Relaxed structures: Fm-3m TiN(100) on I-43d Bi4Ge3O12(110)

9 cells of TiN(100) on 1 of Bi4Ge3O12(110), with [011] along [1-1-1]; the film is strained by +1.0% and −4.8% in the plane and +0.8% along its normal. The learned potential PET-MAD placed the film on the substrate, for up to three pairs of terminations. DFT then relaxed up to 6 Å on each side of the interface, with the rest of the substrate held and the rest of the film rigid, and the same atoms of each slab alone.

The interface (20 Bi, 15 Ge, 54 N, 60 O and 54 Ti atoms), relaxed in r2SCAN+rVV10:
203
Lattice="9.0655 0 0 -3.0218 8.5471 0 0 0 44.8" pbc="T T F"
O -1.287 8.081 7.228
Bi 5.073 5.189 7.255
O -0.347 1.881 7.474
O 3.769 3.574 7.452
O 3.972 7.096 7.739
Bi 0.608 7.351 7.861
O 4.489 0.717 8.127
Ge -0.754 3.341 8.184
O 6.662 3.804 8.212
Ge 3.784 2.236 8.595
O 0.282 4.64 8.576
Bi 0.719 0.427 8.783
O 2.104 2.038 9.092
O 4.859 5.429 9.368
Ge 3.72 6.842 9.458
O 2.05 6.434 9.731
O -0.496 7.616 9.712
O 4.614 2.66 10.109
Bi 1.54 4.257 10.372
O -0.164 2.74 10.622
Bi 6.154 4.168 10.626
O 4.165 7.857 10.805
Ge -0.712 6.901 11.294
O 6.664 6.498 11.48
Bi 5.021 0.708 11.562
O 0.082 5.369 11.572
O 6.562 2.21 11.964
O 4.602 4.797 11.995
Ge -0.755 2.137 12.18
O -0.094 8.079 12.42
O -0.094 0.56 12.579
O 2.07 4.037 12.82
Bi 5.039 7.126 12.789
O 3.974 1.998 12.989
Ge 3.777 3.739 13.105
O 2.927 8.455 13.39
O -0.559 3.107 13.63
Bi 2.017 0.704 14.03
Bi 0.507 4.978 14.03
O -2.07 7.381 14.43
O 4.438 4.181 14.67
Ge 2.266 8.013 14.955
O 2.463 6.272 15.071
O 0.559 8.31 15.24
Bi 6.55 2.853 15.271
O -1.605 4.833 15.48
O 1.416 3.806 15.64
Ge -2.266 6.41 15.88
O 6.138 0.467 16.121
O 5.092 6.508 16.28
O 1.605 1.161 16.521
Bi 3.528 4.99 16.49
O 8.114 2.276 16.69
Ge 0.755 2.671 16.806
O 5.485 3.441 17.091
O -1.417 6.919 17.331
Bi 3.013 0 17.731
Bi 7.546 0 17.731
O 3.116 6.919 18.131
O 0.952 3.441 18.371
Ge 5.288 2.671 18.656
O 3.581 2.276 18.772
O 6.138 1.161 18.941
Bi -1.004 4.99 18.971
O 0.559 6.508 19.181
O 1.605 0.467 19.341
Ge 2.256 6.43 19.595
O 5.895 3.793 19.828
O 2.925 4.832 19.963
Bi 1.992 2.823 20.179
O 5.151 8.366 20.221
O -2.13 6.26 20.32
Ge -2.22 7.989 20.523
O 0.052 4.371 20.781
O 2.565 7.359 21.052
Bi 6.576 0.697 21.405
Bi 4.852 4.993 21.354
O -1.49 8.331 22.096
O 3.772 3.256 22.17
O -0.118 2.146 22.266
Ge -0.614 3.822 22.292
O 6.643 3.85 22.381
O 4.35 0.664 22.825
O 4.628 8.277 23.004
Bi 0.812 7.173 23.279
Ge 3.95 2.199 23.581
O -0.289 4.769 23.721
O 4.64 5.57 23.712
Bi 0.639 0.731 23.778
Bi 6.442 4.499 24.449
Ge 4.338 7.221 24.451
O 2.482 2.125 24.569
O 5.331 2.551 24.657
O 2.5 7.303 24.72
O -0.666 7.725 24.711
Ti -0.682 7.742 26.598
Ti 2.365 2.083 26.691
N 0.818 0.626 26.767
N 3.861 0.63 26.789
N 6.866 0.645 26.806
Ti 5.353 2.068 26.77
N 0.819 3.477 26.818
N 6.882 3.485 26.842
N -2.197 6.302 26.834
N 0.814 6.313 26.846
Ti 2.31 7.725 26.778
N 3.836 3.501 26.867
N 3.839 6.298 26.924
Ti 5.342 7.725 26.895
Ti -0.677 2.059 26.968
Ti -0.629 4.91 27.007
Ti 2.325 4.894 26.991
Ti 5.296 4.907 27.088
Ti 3.836 0.628 28.946
N -0.682 2.04 28.938
N 2.335 2.043 28.894
N 5.352 2.046 28.908
N -0.681 7.755 28.908
N 2.325 7.76 28.915
Ti 0.863 0.611 28.96
Ti 6.843 0.623 28.952
Ti 0.845 3.449 28.999
Ti 3.829 3.438 29.011
Ti 6.854 3.466 28.993
N -0.678 4.899 28.974
N 2.327 4.905 28.968
N 5.349 4.904 29.02
Ti -2.182 6.354 28.991
Ti 0.811 6.372 29.006
Ti 3.835 6.353 29.018
N 5.359 7.762 28.963
Ti -0.684 2.05 31.044
N 0.827 0.629 31.109
N 3.841 0.628 31.107
N 6.863 0.63 31.114
Ti 2.337 2.049 31.057
Ti 5.354 2.053 31.058
N 0.826 3.476 31.127
N 3.844 3.472 31.132
N 6.868 3.475 31.129
Ti -0.686 4.901 31.056
Ti 2.33 4.9 31.061
Ti 5.359 4.901 31.072
N -2.194 6.328 31.13
N 0.82 6.33 31.128
N 3.842 6.326 31.138
Ti -0.691 7.753 31.077
Ti 2.33 7.753 31.058
Ti 5.356 7.754 31.051
Ti 0.823 0.628 33.245
Ti 3.845 0.628 33.245
Ti 6.867 0.628 33.245
N -0.689 2.053 33.213
N 2.333 2.053 33.213
N 5.355 2.053 33.213
Ti 0.823 3.477 33.245
Ti 3.845 3.477 33.245
Ti 6.867 3.477 33.245
N -0.689 4.902 33.213
N 2.333 4.902 33.213
N 5.355 4.902 33.213
Ti -2.199 6.326 33.245
Ti 0.823 6.326 33.245
Ti 3.845 6.326 33.245
N -0.689 7.751 33.213
N 2.333 7.751 33.213
N 5.355 7.751 33.213
Ti -0.689 2.049 35.334
Ti 2.333 2.049 35.334
Ti 5.355 2.049 35.334
Ti -0.689 4.898 35.334
Ti 2.333 4.898 35.334
Ti 5.355 4.898 35.334
Ti -0.689 7.747 35.334
Ti 2.333 7.747 35.334
Ti 5.355 7.747 35.334
N 0.822 0.626 35.355
N 3.843 0.626 35.355
N 6.865 0.626 35.355
N 0.821 3.475 35.355
N 3.843 3.475 35.355
N 6.865 3.475 35.355
N -2.2 6.325 35.355
N 0.821 6.325 35.355
N 3.843 6.325 35.355
Ti 0.821 0.627 37.354
Ti 3.842 0.627 37.354
Ti 6.864 0.627 37.354
Ti 0.821 3.476 37.354
Ti 3.842 3.476 37.354
Ti 6.864 3.476 37.354
Ti -2.201 6.325 37.354
Ti 0.821 6.325 37.354
Ti 3.842 6.325 37.354
N -0.689 2.052 37.556
N 2.333 2.052 37.556
N 5.355 2.052 37.556
N -0.689 4.901 37.556
N 2.333 4.901 37.556
N 5.355 4.901 37.556
N -0.689 7.75 37.556
N 2.333 7.75 37.556
N 5.355 7.75 37.556

The strained slab of Fm-3m TiN(100) alone (54 N and 54 Ti atoms), relaxed in r2SCAN+rVV10:
108
Lattice="9.0655 0 0 -3.0218 8.5471 0 0 0 24" pbc="T T F"
N 0.851 0.644 6.62
N 3.873 0.644 6.62
N 6.895 0.644 6.62
N 0.851 3.493 6.62
N 3.873 3.493 6.62
N 6.895 3.493 6.62
N -2.17 6.342 6.62
N 0.851 6.342 6.62
N 3.873 6.342 6.62
Ti -0.659 2.068 6.808
Ti 2.362 2.068 6.808
Ti 5.384 2.068 6.808
Ti -0.659 4.917 6.808
Ti 2.362 4.917 6.808
Ti 5.384 4.917 6.808
Ti -0.659 7.766 6.808
Ti 2.362 7.766 6.808
Ti 5.384 7.766 6.808
Ti 0.852 0.644 8.846
Ti 3.873 0.644 8.846
Ti 6.895 0.644 8.846
N -0.659 2.068 8.793
N 2.363 2.068 8.793
N 5.384 2.068 8.793
Ti 0.852 3.493 8.846
Ti 3.873 3.493 8.846
Ti 6.895 3.493 8.846
N -0.659 4.918 8.793
N 2.362 4.918 8.793
N 5.384 4.918 8.793
Ti -2.17 6.342 8.846
Ti 0.852 6.342 8.846
Ti 3.873 6.342 8.846
N -0.659 7.767 8.793
N 2.363 7.767 8.793
N 5.384 7.767 8.793
Ti -0.659 2.069 10.894
Ti 2.363 2.069 10.894
Ti 5.384 2.069 10.894
Ti -0.659 4.918 10.894
Ti 2.363 4.918 10.894
Ti 5.384 4.918 10.894
Ti -0.659 7.767 10.893
Ti 2.362 7.767 10.894
Ti 5.384 7.767 10.894
N 0.852 0.644 10.968
N 3.873 0.644 10.968
N 6.895 0.644 10.968
N 0.852 3.493 10.968
N 3.873 3.493 10.968
N 6.895 3.493 10.968
N -2.17 6.342 10.968
N 0.852 6.342 10.968
N 3.873 6.343 10.968
Ti 0.852 0.644 13.082
Ti 3.874 0.644 13.082
Ti 6.896 0.644 13.082
N -0.66 2.07 13.05
N 2.362 2.07 13.05
N 5.383 2.07 13.05
Ti 0.852 3.493 13.082
Ti 3.874 3.493 13.082
Ti 6.896 3.493 13.082
N -0.66 4.919 13.05
N 2.362 4.919 13.05
N 5.383 4.919 13.05
Ti -2.17 6.342 13.082
Ti 0.852 6.342 13.082
Ti 3.874 6.342 13.082
N -0.66 7.768 13.05
N 2.362 7.768 13.05
N 5.383 7.768 13.05
N 0.85 0.643 15.192
N 3.872 0.643 15.192
N 6.894 0.643 15.192
Ti -0.66 2.066 15.171
Ti 2.362 2.066 15.171
Ti 5.384 2.066 15.171
N 0.85 3.492 15.192
N 3.872 3.492 15.192
N 6.894 3.492 15.192
Ti -0.66 4.915 15.171
Ti 2.362 4.915 15.171
Ti 5.384 4.915 15.171
N -2.171 6.341 15.192
N 0.85 6.341 15.192
N 3.872 6.341 15.192
Ti -0.66 7.764 15.171
Ti 2.362 7.764 15.171
Ti 5.384 7.764 15.171
Ti 0.85 0.643 17.191
Ti 3.871 0.643 17.191
Ti 6.893 0.643 17.191
Ti 0.85 3.492 17.191
Ti 3.871 3.492 17.191
Ti 6.893 3.492 17.191
Ti -2.172 6.341 17.191
Ti 0.85 6.341 17.191
Ti 3.871 6.341 17.191
N -0.66 2.069 17.393
N 2.362 2.069 17.393
N 5.384 2.069 17.393
N -0.66 4.918 17.393
N 2.362 4.918 17.393
N 5.384 4.918 17.393
N -0.66 7.767 17.393
N 2.362 7.767 17.393
N 5.384 7.767 17.393

The interface (20 Bi, 15 Ge, 54 N, 60 O and 54 Ti atoms), relaxed in r2SCAN+rVV10:
203
Lattice="9.0655 0 0 -3.0218 8.5471 0 0 0 44.8" pbc="T T F"
O -0.522 5.05 6.747
Bi 6.123 1.476 7.287
O 4.325 2.734 7.26
O -0.042 2.118 7.632
Ge -0.662 3.753 7.855
Bi 0.481 6.662 8.177
O 6.802 3.193 8.425
O 4.332 8.471 8.563
O 4.68 0.608 8.681
Ge 3.792 2.171 8.808
O 2.119 2.22 9.227
O 0.114 4.721 9.182
Bi 0.384 0.941 9.343
O 5.021 5.793 9.287
O 2.286 6.306 9.349
Ge 3.891 7.072 9.552
O -0.602 7.506 9.841
O 4.424 2.897 10.283
Bi 5.996 4.375 10.513
Bi 1.683 4.272 10.668
O 0.12 2.567 10.924
O 3.914 7.711 11.205
Ge -0.724 6.911 11.503
O 6.667 6.494 11.738
Bi 5.073 0.734 11.797
O 0.231 5.469 11.825
O 6.624 2.236 11.993
O 4.579 4.805 12.194
Ge -0.755 2.137 12.41
O -0.094 8.079 12.651
O -0.094 0.56 12.81
Bi 5.039 7.126 13.02
O 2.07 4.037 13.051
O 3.974 1.998 13.22
Ge 3.777 3.739 13.335
O 2.927 8.455 13.62
O -0.559 3.107 13.86
Bi 2.017 0.704 14.261
Bi 0.507 4.978 14.261
O -2.07 7.381 14.661
O 4.438 4.181 14.901
Ge 2.266 8.013 15.186
O 2.463 6.272 15.301
Bi 6.55 2.853 15.501
O 0.559 8.31 15.471
O -1.605 4.833 15.711
O 1.416 3.806 15.871
Ge -2.266 6.41 16.111
O 6.138 0.467 16.352
O 5.092 6.508 16.511
Bi 3.528 4.99 16.721
O 1.605 1.161 16.752
O 8.114 2.276 16.921
Ge 0.755 2.671 17.037
O 5.485 3.441 17.322
O -1.417 6.919 17.561
Bi 3.013 0 17.962
Bi 7.546 0 17.962
O 3.116 6.919 18.362
O 0.952 3.441 18.602
Ge 5.288 2.671 18.887
O 3.581 2.276 19.002
O 6.138 1.161 19.172
Bi -1.004 4.99 19.202
O 0.559 6.508 19.412
O 1.605 0.467 19.572
Ge 2.245 6.399 19.802
O 5.914 3.763 20.11
O 2.954 4.819 20.122
Bi 2.033 2.902 20.392
O 5.109 8.418 20.372
O -2.168 6.306 20.501
Ge -2.272 8.036 20.75
O -0.074 4.252 21.078
O 2.321 7.405 21.186
Bi 6.442 0.602 21.535
Bi 5.077 5.112 21.618
O 3.93 3.382 22.394
O -1.707 8.366 22.407
O 8.266 1.964 22.462
Ge -0.9 3.748 22.545
O 4.39 7.64 22.783
O 6.633 4.43 22.873
O 4.011 0.825 23.097
Ge 4.04 2.422 23.834
Bi 0.612 1.239 23.923
O 0.043 3.902 24.051
Bi 1.899 5.001 24.06
Bi 0.234 7.674 24.077
Ge 4.094 7.468 24.456
O 2.559 2.766 24.816
O 5.357 2.654 24.938
O 4.726 5.872 24.9
O 2.471 7.982 24.995
O 8.249 0.093 25.119
Ti 5.204 5.598 26.715
Ti 5.314 2.729 26.781
Ti 2.31 2.74 26.909
N 0.762 1.339 26.994
N 3.781 1.305 27.018
N 0.717 4.157 27.04
N 3.779 4.173 27.05
N 6.771 4.184 27.003
N -2.29 7.005 27.029
N 0.711 6.998 27.016
Ti 2.275 8.435 26.968
N 6.785 1.333 27.099
Ti 2.185 5.58 27.054
N 3.779 7.017 27.131
Ti -0.749 8.433 27.099
Ti 5.31 8.462 27.103
Ti -0.775 2.767 27.157
Ti -0.817 5.58 27.162
N 2.263 2.745 29.09
N 5.269 2.743 29.121
N -0.78 2.75 29.133
Ti 3.778 4.171 29.148
N -0.782 5.586 29.131
N 2.249 5.591 29.128
N 5.266 5.593 29.124
N -0.769 8.44 29.125
N 2.246 8.436 29.112
Ti 0.763 1.328 29.159
Ti 3.776 1.347 29.16
Ti 6.748 1.311 29.179
Ti 0.775 4.157 29.161
Ti 6.718 4.17 29.18
Ti -2.321 7.009 29.176
Ti 0.755 7.027 29.166
Ti 3.776 6.995 29.18
N 5.27 8.456 29.16
Ti -0.779 2.75 31.227
Ti 2.254 2.739 31.246
Ti -0.785 5.594 31.227
Ti 2.245 5.588 31.241
Ti -0.775 8.438 31.227
Ti 5.271 8.444 31.245
N 0.739 1.321 31.307
N 3.758 1.318 31.3
N 6.777 1.321 31.315
Ti 5.264 2.745 31.274
N 0.735 4.166 31.307
N 3.757 4.166 31.303
N 6.77 4.168 31.309
Ti 5.266 5.59 31.289
N -2.292 7.016 31.312
N 0.732 7.016 31.309
N 3.756 7.015 31.318
Ti 2.242 8.44 31.261
Ti 0.734 1.318 33.434
Ti 3.756 1.318 33.434
Ti 6.778 1.318 33.434
N -0.778 2.744 33.402
N 2.243 2.744 33.402
N 5.265 2.744 33.402
Ti 0.734 4.167 33.434
Ti 3.756 4.167 33.434
Ti 6.778 4.167 33.434
N -0.778 5.593 33.402
N 2.244 5.593 33.402
N 5.265 5.593 33.402
Ti -2.288 7.016 33.434
Ti 0.734 7.016 33.434
Ti 3.756 7.016 33.434
N -0.778 8.442 33.402
N 2.244 8.442 33.402
N 5.265 8.442 33.402
N 0.732 1.317 35.544
N 3.754 1.317 35.544
N 6.776 1.317 35.544
Ti -0.778 2.74 35.523
Ti 2.244 2.74 35.523
Ti 5.266 2.74 35.523
N 0.732 4.166 35.544
N 3.754 4.166 35.544
N 6.776 4.166 35.544
Ti -0.778 5.589 35.523
Ti 2.244 5.589 35.523
Ti 5.266 5.589 35.523
N -2.29 7.015 35.544
N 0.732 7.015 35.544
N 3.754 7.015 35.544
Ti -0.778 8.438 35.523
Ti 2.244 8.438 35.523
Ti 5.266 8.438 35.523
Ti 0.731 1.317 37.543
Ti 3.753 1.317 37.543
Ti 6.775 1.317 37.543
Ti 0.731 4.166 37.543
Ti 3.753 4.166 37.543
Ti 6.775 4.166 37.543
Ti -2.29 7.015 37.543
Ti 0.731 7.015 37.543
Ti 3.753 7.015 37.543
N -0.778 2.743 37.745
N 2.244 2.743 37.745
N 5.266 2.743 37.745
N -0.778 5.592 37.745
N 2.244 5.592 37.745
N 5.266 5.592 37.745
N -0.778 8.441 37.745
N 2.244 8.441 37.745
N 5.266 8.441 37.745
